Relaxed structures: C2/c Li3TaO4(001) on F-43m InP(100)

1 cell of Li3TaO4(001) on 2 of InP(100), with [110] along [001]; the film is strained by −1.3% and −1.6% in the plane and +1.5% along its normal. The learned potential PET-MAD placed the film on the substrate, for up to three pairs of terminations. DFT then relaxed up to 6 Å on each side of the interface, with the rest of the substrate held and the rest of the film rigid, and the same atoms of each slab alone.

The interface (16 In, 30 Li, 40 O, 16 P and 10 Ta atoms), relaxed in r2SCAN+rVV10:
112
Lattice="4.162 4.162 0 -4.162 4.162 0 0 0 57.6" pbc="T T F"
In -0.001 0.005 7.255
P 0.001 2.387 7.463
P 0.001 5.946 7.461
In -2.08 6.242 9.016
In 2.078 6.242 9.017
P -2.088 4.161 10.504
P 2.088 4.16 10.504
In 0 0 11.967
In 0 4.162 11.967
P 0 2.081 13.439
P 0 6.243 13.439
In -2.081 2.081 14.91
In 2.081 2.081 14.91
P -2.081 4.162 16.382
P 2.081 4.162 16.382
In 0 0 17.854
In 0 4.162 17.854
P 0 2.081 19.325
P 0 6.243 19.325
In -2.081 2.081 20.797
In 2.081 2.081 20.797
P -2.081 4.162 22.268
P 2.081 4.162 22.268
In 0 0 23.739
In 0 4.162 23.739
P -0.008 2.094 25.208
P -0.006 6.231 25.208
In 2.073 2.113 26.687
In 2.073 6.202 26.69
P -2.321 4.161 28.211
P 2.436 4.157 28.204
In 0.075 4.16 28.728
O -0.249 4.233 30.845
Li 2.16 4.119 30.992
Ta -2.317 4.363 31.016
O -0.015 0.067 31.056
O 1.946 2.066 31.062
Li -0.197 6.366 31.117
O -2.178 2.247 31.171
Li -0.093 2.198 31.223
O -2.167 4.152 32.975
Li -0.124 4.232 33.032
Li 2.111 2.287 33.126
O 1.963 4.303 33.079
Ta 1.842 6.168 33.115
O -0.206 2.151 33.243
Li 4.006 4.184 33.174
O -0.036 6.304 33.168
O -2.086 2.194 35.096
Li -2.128 4.308 35.142
O 1.898 2.177 35.165
Ta 0.027 2.311 35.218
Li -0.26 6.197 35.212
O -0.118 0.192 35.332
O -0.099 4.18 35.265
Li 1.991 4.254 35.292
O -0.116 2.062 37.191
Li 1.98 6.322 37.206
Li -0.268 4.409 37.299
O -0.117 6.405 37.255
Ta 0.031 8.278 37.309
Li 2.037 2.113 37.387
O -2.259 4.224 37.351
O 2.069 4.24 37.42
Li -0.183 2.238 39.31
O 3.952 4.264 39.281
Li -2.038 4.107 39.4
O -0.044 4.286 39.353
Ta 1.828 4.393 39.392
O 1.978 6.265 39.446
O 1.971 2.28 39.509
Li -0.121 6.351 39.495
O 1.985 4.151 41.369
O -2.219 4.324 41.434
Li 4.03 4.251 41.384
Ta 1.828 2.034 41.487
O -0.042 2.181 41.535
Li -2.034 2.329 41.477
Li -0.177 4.196 41.568
O -0.217 6.315 41.598
O 2.075 2.194 43.462
Li 2.037 4.32 43.488
O 1.898 6.331 43.526
Li -0.271 2.03 43.579
O 4.074 4.186 43.624
Ta 0.026 6.477 43.57
Li -2.177 4.262 43.673
O -0.127 4.357 43.689
O -0.12 6.238 45.543
O -0.098 2.236 45.614
Li 1.98 2.158 45.559
Li -0.238 0.237 45.677
Ta 0.021 4.113 45.662
O 1.897 4.242 45.712
Li 2.039 6.278 45.706
O -2.076 4.235 45.788
Li -0.154 6.465 47.541
O -0.201 4.252 47.624
O -0.006 0.134 47.709
Li -0.124 2.169 47.723
O 2.009 2.135 47.825
Li 2.107 4.078 47.776
Ta -2.288 4.438 47.815
O -2.218 2.237 47.885
O -2.129 4.2 49.719
O 1.875 4.242 49.82
Ta 1.896 6.11 49.79
Li -1.813 6.496 49.943
Li -0.113 4.008 50.096
Li -0.016 0.152 50.174
O -0.486 2.118 50.373
O 0.127 6.452 50.36

The strained slab of C2/c Li3TaO4(001) alone (30 Li, 40 O and 10 Ta atoms), relaxed in r2SCAN+rVV10:
80
Lattice="4.162 4.162 0 -4.162 4.162 0 0 0 33.6" pbc="T T F"
O -4.033 4.141 6.875
O -0.486 4.305 6.859
Li -0.016 6.275 7.031
Li -0.112 2.414 7.108
Li 2.346 4.099 7.283
O 1.874 2.177 7.416
Ta -2.264 4.472 7.444
O -2.135 2.231 7.516
O -2.219 4.194 9.349
O 2 4.293 9.411
Ta 1.868 6.151 9.419
Li 2.101 2.34 9.46
Li -0.13 4.259 9.522
O -0.011 6.294 9.532
O -0.209 2.174 9.616
Li 4.007 4.131 9.705
O -2.082 2.193 11.446
O 1.89 2.185 11.534
Li -2.133 4.31 11.532
Ta 0.014 2.317 11.581
O -0.102 4.192 11.624
Li -0.244 6.197 11.571
O -0.121 0.189 11.698
Li 1.974 4.274 11.684
O -0.123 2.064 13.558
Li 1.974 6.324 13.573
O -0.123 6.407 13.621
O -2.265 4.226 13.718
Li -0.274 4.411 13.666
Ta 0.025 8.28 13.676
Li 2.03 2.115 13.754
O 2.063 4.242 13.787
O 3.946 4.267 15.648
Li -0.189 2.24 15.677
O -0.051 4.288 15.72
Li -2.044 4.109 15.767
Ta 1.821 4.395 15.759
O 1.972 6.267 15.813
O 1.964 2.283 15.876
Li -0.127 6.353 15.861
O 1.979 4.153 17.735
Li -2.04 2.331 17.844
O -2.226 4.327 17.8
Li 4.024 4.253 17.751
Ta 1.822 2.036 17.854
O -0.048 2.183 17.901
Li -0.183 4.198 17.935
O -0.223 6.317 17.965
O 2.069 2.196 19.828
Li -0.278 2.032 19.946
Li 2.031 4.322 19.855
O 1.892 6.333 19.893
Ta 0.02 6.479 19.937
O 4.068 4.188 19.991
Li -2.183 4.265 20.04
O -0.133 4.359 20.055
Li 1.973 2.16 21.926
O -0.126 6.24 21.909
O -0.104 2.238 21.981
Ta 0.015 4.115 22.029
Li 3.918 4.401 22.044
O 1.891 4.244 22.079
Li 2.033 6.28 22.073
O -2.082 4.237 22.155
Li -0.16 6.467 23.908
O -0.208 4.254 23.991
O -0.012 0.136 24.076
Li -0.13 2.171 24.09
Li 2.1 4.08 24.142
O 2.003 2.137 24.191
Ta -2.294 4.44 24.181
O -2.224 2.239 24.252
O -2.135 4.202 26.086
O 1.869 4.244 26.187
Ta 1.89 6.112 26.157
Li -1.819 6.498 26.31
Li -0.022 0.154 26.541
Li -0.119 4.01 26.463
O -0.492 2.12 26.739
O 0.121 6.454 26.727

The interface (16 In, 30 Li, 40 O, 16 P and 10 Ta atoms), relaxed in r2SCAN+rVV10:
112
Lattice="4.162 4.162 0 -4.162 4.162 0 0 0 57.6" pbc="T T F"
In -0.001 0.005 7.263
P 0.001 2.387 7.471
P 0.001 5.946 7.469
In -2.08 6.242 9.024
In 2.078 6.242 9.025
P -2.088 4.161 10.512
P 2.088 4.16 10.512
In 0 0 11.976
In 0 4.162 11.976
P 0 2.081 13.447
P 0 6.243 13.447
In -2.081 2.081 14.918
In 2.081 2.081 14.918
P -2.081 4.162 16.39
P 2.081 4.162 16.39
In 0 0 17.861
In 0 4.162 17.861
P 0 2.081 19.333
P 0 6.243 19.333
In -2.081 2.081 20.805
In 2.081 2.081 20.805
P -2.081 4.162 22.276
P 2.081 4.162 22.276
In 0 0 23.747
In 0 4.162 23.747
P -0.007 2.093 25.215
P -0.009 6.23 25.218
In 2.07 2.116 26.699
In 2.074 6.203 26.695
P -2.323 4.156 28.217
P 2.434 4.16 28.215
In 0.072 4.177 28.735
O -0.259 4.126 30.853
Li 2.154 4.006 31.002
Ta -2.322 4.273 31.028
O 1.942 1.977 31.077
Li -0.094 2.105 31.131
O 4.14 4.146 31.066
Li -0.189 6.277 31.231
O 1.928 6.318 31.182
O -2.166 4.067 32.987
Li 1.826 2.206 33.139
Li -0.063 4.087 33.051
O 1.971 4.214 33.093
Ta 2.093 6.08 33.126
O -0.193 2.07 33.182
Li 4.072 4.142 33.181
O -0.018 6.242 33.254
Li -2.208 4.143 35.149
O 1.854 6.259 35.107
O 2.034 2.064 35.175
Li 0.017 2.224 35.219
Ta -0.259 6.099 35.232
Li 1.9 4.086 35.303
O 4.026 4.057 35.341
O -0.132 4.229 35.275
Li -2.134 2.144 37.229
O -0.097 6.344 37.202
Ta 0.023 0.134 37.311
O -0.122 2.006 37.267
Li -0.262 3.998 37.32
Li 1.971 2.093 37.414
O 2.066 4.143 37.429
O -2.268 4.181 37.365
O 3.936 4.153 39.289
Li -0.128 6.25 39.304
Li -2.041 4.001 39.397
O -0.046 4.152 39.352
Ta 1.827 4.3 39.407
O 1.936 6.172 39.449
Li -0.175 2.144 39.485
O 1.952 2.176 39.518
O 1.976 4.059 41.379
Li -0.05 8.249 41.408
O -2.164 4.225 41.451
Ta -2.058 6.097 41.49
O -0.186 6.248 41.544
Li 1.819 6.394 41.498
O -0.008 2.078 41.607
Li -0.1 4.148 41.592
O 1.862 2.092 43.466
Li 1.963 4.137 43.482
O 2.036 6.212 43.531
Ta -0.254 1.936 43.585
O 4.055 4.227 43.632
Li 0.041 6.398 43.575
Li -2.254 4.093 43.666
O -0.135 4.053 43.696
Li 2.039 2.148 45.565
O -0.094 2.171 45.552
O -0.091 6.176 45.624
Li 3.932 4.014 45.679
O 1.896 4.155 45.718
Ta 0.023 4.299 45.668
Li 1.97 6.267 45.719
O -2.073 4.142 45.791
Li -0.121 2.069 47.562
O -0.207 4.153 47.631
Li -0.167 6.328 47.737
O -0.009 8.31 47.702
O 1.944 2.029 47.834
Li 2.121 3.967 47.778
Ta -2.297 4.327 47.817
O 2.008 6.291 47.888
O -2.156 4.093 49.725
O 2.049 4.143 49.829
Ta 2.059 6.013 49.792
Li 1.634 2.24 49.947
Li -0.166 4.201 50.145
Li -0.093 8.112 50.135
O -0.313 2.133 50.345
O 0.279 6.213 50.365

The strained slab of C2/c Li3TaO4(001) alone (30 Li, 40 O and 10 Ta atoms), relaxed in r2SCAN+rVV10:
80
Lattice="4.162 4.162 0 -4.162 4.162 0 0 0 33.6" pbc="T T F"
O -4.09 4.105 6.913
O -0.525 4.177 6.87
Li -0.146 2.272 7.094
Li -0.077 6.194 7.079
Li 2.283 3.995 7.296
O 1.868 2.08 7.425
Ta -2.297 4.371 7.459
O 1.912 6.308 7.528
O -2.24 4.106 9.363
O 1.974 4.207 9.424
Ta 2.059 6.069 9.435
Li 1.805 2.254 9.475
Li -0.075 4.066 9.543
O -0.232 2.084 9.556
O -0.033 6.245 9.626
Li 4.042 4.16 9.693
O 2.025 2.074 11.543
Li -2.211 4.131 11.539
O 1.834 6.256 11.46
Li -0.013 2.214 11.579
O -0.149 4.223 11.63
Ta -0.264 6.099 11.593
Li 1.886 4.094 11.697
O 4.012 4.066 11.706
O -0.133 2.009 13.632
Li -2.145 2.147 13.594
O -0.108 6.347 13.568
Ta 0.012 0.136 13.676
Li -0.273 4.001 13.685
O -2.279 4.184 13.73
Li 1.96 2.095 13.779
O 2.055 4.146 13.795
O -0.057 4.155 15.718
O 3.925 4.156 15.655
Li -0.139 6.253 15.669
Li -2.052 4.004 15.763
Ta 1.816 4.303 15.772
O 1.925 6.175 15.815
Li -0.186 2.147 15.851
O 1.941 2.179 15.883
O 1.965 4.062 17.745
O -2.175 4.228 17.816
Li -0.061 8.252 17.774
Ta -2.069 6.1 17.855
O -0.197 6.25 17.909
Li 1.808 6.396 17.863
O -0.019 2.081 17.973
Li -0.111 4.151 17.958
O 1.851 2.095 19.832
Li 1.952 4.14 19.848
O 2.025 6.215 19.897
Li 0.03 6.4 19.94
Ta -0.265 1.939 19.951
Li -2.265 4.096 20.031
O 4.044 4.23 19.998
O -0.146 4.055 20.061
O -0.105 2.173 21.917
Li 2.028 2.151 21.931
Li 3.921 4.016 22.044
Ta 0.012 4.302 22.033
O -0.102 6.178 21.989
O 1.885 4.158 22.084
Li 1.959 6.269 22.084
O -2.083 4.144 22.156
Li -0.132 2.072 23.927
O -0.218 4.156 23.997
Li 2.11 3.97 24.143
O 4.142 4.151 24.068
Li -0.178 6.33 24.102
O 1.933 2.032 24.199
Ta -2.308 4.33 24.182
O 1.997 6.294 24.254
O -2.167 4.096 26.09
O 2.038 4.146 26.195
Ta 2.048 6.016 26.157
Li 1.623 2.243 26.312
Li -0.177 4.203 26.51
Li -0.104 8.114 26.5
O -0.324 2.136 26.71
O 0.268 6.216 26.731

The interface (16 In, 30 Li, 40 O, 16 P and 10 Ta atoms), relaxed in r2SCAN+rVV10:
112
Lattice="4.162 4.162 0 -4.162 4.162 0 0 0 60.48" pbc="T T F"
P 0.004 6.188 7.806
In -1.606 6.25 9.628
In 1.603 6.253 9.638
P -2.086 4.17 11.039
P 2.081 4.167 11.036
In -0.003 0.025 12.535
In -0.002 4.137 12.53
P 0 2.081 13.999
P 0 6.243 13.999
In -2.081 2.081 15.471
In 2.081 2.081 15.471
P -2.081 4.162 16.942
P 2.081 4.162 16.942
In 0 0 18.414
In 0 4.162 18.414
P 0 2.081 19.885
P 0 6.243 19.885
In -2.081 2.081 21.357
In 2.081 2.081 21.357
P -2.081 4.162 22.828
P 2.081 4.162 22.828
In 0 0 24.3
In 0 4.162 24.3
P 0 2.081 25.771
P 0 6.243 25.771
In -2.052 2.087 27.24
In 2.048 2.081 27.257
P -2.103 4.152 28.725
P 2.081 4.175 28.717
In -0.012 4.577 30.153
In -0.021 7.844 30.186
P -0.199 2.075 31.485
O 0.31 2.122 33.141
Ta -1.916 2.251 33.339
Li -1.663 6.14 33.295
O 0.403 6.264 33.325
O -1.774 4.11 33.402
Li 0.263 4.222 33.38
Li -3.817 4.266 33.463
O 2.437 4.302 33.492
O -1.672 2.023 35.299
Li 0.321 2.127 35.44
Ta 2.304 4.052 35.431
Li -1.599 4.321 35.438
O -1.752 6.344 35.397
O 0.424 4.184 35.488
Li 0.271 6.207 35.514
O -3.905 4.176 35.564
O 2.537 4.229 37.419
Li -1.663 2.177 37.474
Li 0.2 4.073 37.534
O -1.804 4.207 37.489
Ta -3.675 4.337 37.537
O 0.362 2.048 37.583
Li -1.719 6.291 37.614
O 0.338 6.382 37.652
O -3.82 4.092 39.513
Li 2.439 4.19 39.528
Li 0.19 2.277 39.621
O 0.341 4.273 39.576
Ta 0.489 6.145 39.63
O -1.801 2.092 39.673
Li -1.667 4.143 39.709
O -1.635 6.27 39.741
Li -3.886 4.268 41.632
O 0.248 6.294 41.603
Li -1.579 1.975 41.722
O 0.414 2.154 41.674
Ta -1.876 6.422 41.713
O 2.436 4.132 41.767
Li 0.337 4.218 41.816
O -1.733 4.31 41.831
O -1.719 6.181 43.69
Li 0.326 6.281 43.706
O -1.761 2.192 43.755
Ta -1.875 4.064 43.809
Li 2.587 4.359 43.798
Li 0.282 2.064 43.889
O -3.746 4.211 43.856
O 0.242 4.183 43.919
O -1.629 4.224 45.783
O 2.357 4.199 45.848
Li -1.667 6.35 45.81
Li -3.975 4.06 45.901
Ta 0.484 4.345 45.892
O 0.37 6.216 45.946
Li -1.718 2.13 45.995
O 0.332 2.225 46.01
O 0.339 4.106 47.864
Li -1.724 4.188 47.881
O -3.802 4.266 47.936
Ta 0.479 1.981 47.984
Li 2.497 4.145 48.027
O -1.807 6.272 48.034
Li 0.221 6.429 47.998
O -1.618 2.102 48.11
O 0.257 2.119 49.946
Li 0.304 4.333 49.863
Li -3.828 4.199 50.045
O 0.453 6.326 50.031
Ta -1.829 2.306 50.136
O -1.695 4.165 50.146
Li -1.597 6.108 50.097
O 2.402 4.266 50.206
O -1.671 2.068 52.04
Ta 2.354 3.978 52.111
O -1.829 6.272 52.141
Li -1.355 4.364 52.265
Li 0.345 1.876 52.418
Li 0.442 6.344 52.496
O 4.135 4.148 52.694
O 0.586 4.319 52.682
